Relaxed surfaces of Cr2AlSi3 (P4mm)

Miller indices refer to the conventional cell with roughly a = 3.1 Å, c = 7.7 Å. A slab's termination, or an adsorbate's site, needn't be the most stable one. Unless it was free, the lattice is the bulk crystal's, which may come from another functional.

A (001) slab (2 Al, 4 Cr and 6 Si atoms, net moment 2.3 μB), relaxed in r2SCAN with the first 4 atoms held:
12
Lattice="3.0589 0 0 0 3.0589 0 0 0 28.3935" pbc="T T F"
Cr 0 0 12.103
Al 1.529 1.529 13.484
Si 0 0 14.909
Cr 1.529 1.529 16.162
Si 0 0 7.234
Cr 1.529 1.529 8.412
Si 0 0 9.661
Si 1.529 1.529 10.981
Si 0 0 17.358
Si 1.529 1.529 18.683
Cr 0 0 19.867
Al 1.529 1.529 21.203

A (110) slab (5 Al, 10 Cr and 15 Si atoms, net moment 13 μB), relaxed in r2SCAN:
30
Lattice="4.3259 0 0 0 7.7692 0 0 0 22.9318" pbc="T T F"
Si 0 2.758 7.024
Al 2.163 1.396 7.119
Si 0 5.173 7.13
Si 2.163 6.49 7.071
Cr 0 7.739 7.139
Cr 2.163 3.98 7.241
Cr 2.163 7.703 9.241
Al 0 1.337 9.31
Cr 0 3.994 9.267
Si 2.163 5.237 9.327
Si 0 6.544 9.336
Si 2.163 2.73 9.362
Al 2.163 1.293 11.466
Si 0 2.745 11.466
Cr 2.163 3.992 11.466
Si 0 5.215 11.466
Si 2.163 6.564 11.466
Cr 0 7.698 11.466
Al 0 1.337 13.622
Si 2.163 2.73 13.569
Si 2.163 5.237 13.605
Si 0 6.544 13.595
Cr 0 3.994 13.665
Cr 2.163 7.703 13.69
Cr 2.163 3.98 15.691
Al 2.163 1.396 15.813
Si 0 5.173 15.801
Cr 0 7.739 15.792
Si 0 2.758 15.908
Si 2.163 6.49 15.861

A (103) slab (6 Al, 12 Cr and 18 Si atoms, net moment 11 μB), relaxed in r2SCAN with the first 12 atoms held:
36
Lattice="3.0589 0 0 0 12.0237 0 0 0 24.3279" pbc="T T F"
Cr 0 7.313 11.093
Cr 1.529 1.414 11.226
Si 0 3.371 11.171
Si 1.529 5.403 11.204
Al 1.529 9.373 11.159
Si 0 11.461 11.258
Si 0 1.037 13.147
Cr 0 4.979 13.07
Al 1.529 7.039 13.136
Si 1.529 3.069 13.18
Si 0 9.127 13.235
Cr 1.529 11.104 13.203
Al 1.529 2.075 7.113
Cr 0 11.997 7.141
Si 1.529 10.056 7.213
Si 0 4.138 7.3
Cr 1.529 6.08 7.337
Si 0 8.019 7.254
Cr 0 9.641 9.08
Cr 1.529 3.771 9.233
Si 1.529 7.768 9.234
Al 1.529 11.687 9.217
Si 0 1.799 9.268
Si 0 5.676 9.254
Si 1.529 0.766 15.131
Cr 0 2.635 15.089
Al 1.529 4.68 15.088
Si 0 10.711 15.099
Si 0 6.824 15.162
Cr 1.529 8.744 15.224
Cr 0 0.27 17.033
Si 0 4.457 17.124
Cr 1.529 6.403 17.096
Si 0 8.356 17.143
Si 1.529 10.382 17.076
Al 1.529 2.333 17.226
